Relaxed point defects in ZnAlPSe (R3m)

Each is one defect in a periodic cell, named by the atoms that it adds and removes. Nearby atoms may have rearranged, and its site needn't be the most stable one. Unless it was free, the lattice is the bulk crystal's, which may come from another functional.

Li in place of one Zn atom (Al12LiP12Se12Zn11, charge -1), relaxed in HSE06:
48
Lattice="-7.8487 2.2657 -6.4458 -1.9622 -7.93 -6.4458 -9.8109 1.1329 6.4458" pbc="T T T"
P -9.819 -5.669 -10.534
Al -9.81 -3.439 -9.84
Se -3.912 -6.817 -7.418
Se -13.724 -3.403 -7.411
Se -9.812 -3.384 -7.397
Se -5.876 -3.393 -7.417
Se -7.859 0.021 -7.418
Zn -3.934 -4.581 -6.467
Zn -15.726 -4.513 -6.471
Zn -7.846 -4.528 -6.468
Zn -9.784 -1.11 -6.454
Zn -5.934 -1.117 -6.468
Zn -11.766 -4.538 -6.443
P -15.711 -4.534 -4.121
P -11.781 -4.538 -4.099
P -7.844 -4.528 -4.121
P -3.921 -4.537 -4.109
P -17.671 -1.143 -4.121
P -13.74 -1.137 -4.106
P -9.815 -1.125 -4.099
P -5.891 -1.126 -4.111
P -11.77 2.258 -4.098
Al -13.757 -5.66 -3.37
Al -9.799 -5.657 -3.38
Al -5.881 -5.664 -3.404
Al -15.708 -2.271 -3.406
Al -11.77 -2.269 -3.398
Al -7.847 -2.26 -3.405
Al -3.93 -2.267 -3.401
Al -13.738 1.136 -3.397
Al -9.78 1.152 -3.383
Al -5.92 1.154 -3.396
Se -9.805 -5.663 -0.987
Se -11.775 -2.273 -0.963
Se -7.847 -2.258 -0.966
Se -3.927 -2.266 -0.962
Se -13.741 1.131 -0.963
Se -5.876 1.127 -0.952
Se -9.828 1.122 -0.941
Li -11.752 -6.785 -0.049
Zn -9.809 -3.437 -0.025
Zn -5.889 -3.401 -0.009
Zn -11.794 -0.015 0.008
Zn -7.85 0.006 0.001
Zn -3.894 0.015 -0.007
P -11.777 -0.004 2.348
P -7.857 -0.002 2.345
Al -9.815 -1.154 3.075

Li in place of one Zn atom (Al12LiP12Se12Zn11, atomic moments summing to 0.5 μB), relaxed in HSE06:
48
Lattice="-7.8487 2.2657 -6.4458 -1.9622 -7.93 -6.4458 -9.8109 1.1329 6.4458" pbc="T T T"
P -9.817 -5.668 -10.3
Al -9.809 -3.317 -9.847
Se -3.915 -6.821 -7.397
Se -13.723 -3.401 -7.417
Se -9.814 -3.412 -7.413
Se -5.88 -3.395 -7.423
Se -7.865 0.021 -7.397
Zn -15.706 -4.524 -6.48
Zn -7.835 -4.522 -6.462
Zn -9.802 -1.121 -6.479
Zn -11.781 -4.538 -6.443
P -15.679 -4.53 -4.129
P -11.772 -4.544 -4.101
P -7.85 -4.533 -4.118
P -3.938 -4.526 -4.135
P -9.819 -1.156 -4.124
P -17.65 -1.117 -4.128
P -13.741 -1.137 -4.117
P -5.89 -1.145 -4.136
P -11.799 2.271 -4.125
Al -13.734 -5.667 -3.366
Al -9.801 -5.658 -3.366
Al -5.886 -5.661 -3.401
Al -15.701 -2.267 -3.404
Al -11.783 -2.277 -3.406
Al -7.845 -2.268 -3.402
Al -3.925 -2.264 -3.413
Al -13.752 1.129 -3.405
Al -9.886 1.091 -3.4
Al -5.815 1.096 -3.401
Se -9.798 -5.657 -0.953
Se -11.773 -2.263 -0.975
Se -7.845 -2.257 -0.973
Se -3.93 -2.268 -0.98
Se -13.733 1.131 -0.974
Se -9.814 1.13 -0.964
Se -5.901 1.139 -0.967
Li -11.747 -6.781 -0.116
Zn -13.741 -3.431 -0.045
Zn -9.81 -3.411 -0.034
Zn -5.892 -3.402 -0.017
Zn -15.73 0.011 -0.045
Zn -11.793 -0.012 -0.004
Zn -7.856 -0.008 0.002
Zn -3.913 0.003 -0.033
P -11.773 0 2.342
P -7.858 0.009 2.344
Al -9.812 -1.129 3.08

Li in place of one Zn atom (Al12LiP12Se12Zn11, charge +1), loosely relaxed in HSE06:
48
Lattice="-7.8487 2.2657 -6.4458 -1.9622 -7.93 -6.4458 -9.8109 1.1329 6.4458" pbc="T T T"
P -10.185 -5.439 -10.679
Al -9.894 -3.224 -9.805
Se -7.824 -0.2 -7.472
Se -5.733 -3.6 -7.433
Se -9.795 -3.426 -7.404
Se -13.671 -3.344 -7.395
Zn -15.655 -4.477 -6.57
Zn -11.756 -4.542 -6.473
Zn -7.796 -4.541 -6.507
Zn -9.83 -1.137 -6.471
Se -3.323 -7.175 -6.374
Zn -3.775 -4.668 -6.303
P -15.769 -4.488 -4.193
P -7.886 -4.495 -4.174
P -5.978 -1.107 -4.195
P -11.781 -4.501 -4.099
P -17.69 -1.147 -4.15
P -13.782 -1.102 -4.12
P -9.876 -1.103 -4.121
P -4.009 -4.392 -4.007
P -11.946 2.328 -4.017
Al -13.77 -5.655 -3.877
Al -5.946 1.141 -3.538
Al -9.796 -5.666 -3.426
Al -5.949 -5.589 -3.366
Al -15.715 -2.241 -3.405
Al -11.831 -2.224 -3.402
Al -7.913 -2.243 -3.423
Al -4.011 -2.137 -3.371
Al -13.849 1.141 -3.355
Al -10.018 1.146 -3.379
Se -5.82 1.145 -1.091
Se -9.715 -5.593 -1.046
Se -11.77 -2.304 -0.968
Se -7.83 -2.228 -0.999
Se -3.908 -2.175 -0.952
Se -9.801 1.126 -0.969
Se -13.758 1.123 -0.932
Zn -15.682 -0.185 -0.094
Zn -7.783 0.02 -0.053
Zn -9.77 -3.391 -0.043
Zn -5.881 -3.336 -0.015
Zn -11.787 -0.041 -0.043
Li -16.905 2.93 -0.03
Zn -3.822 -0.001 0.13
P -11.793 -0.023 2.338
P -7.9 0.017 2.289
Al -9.803 -1.161 3.036
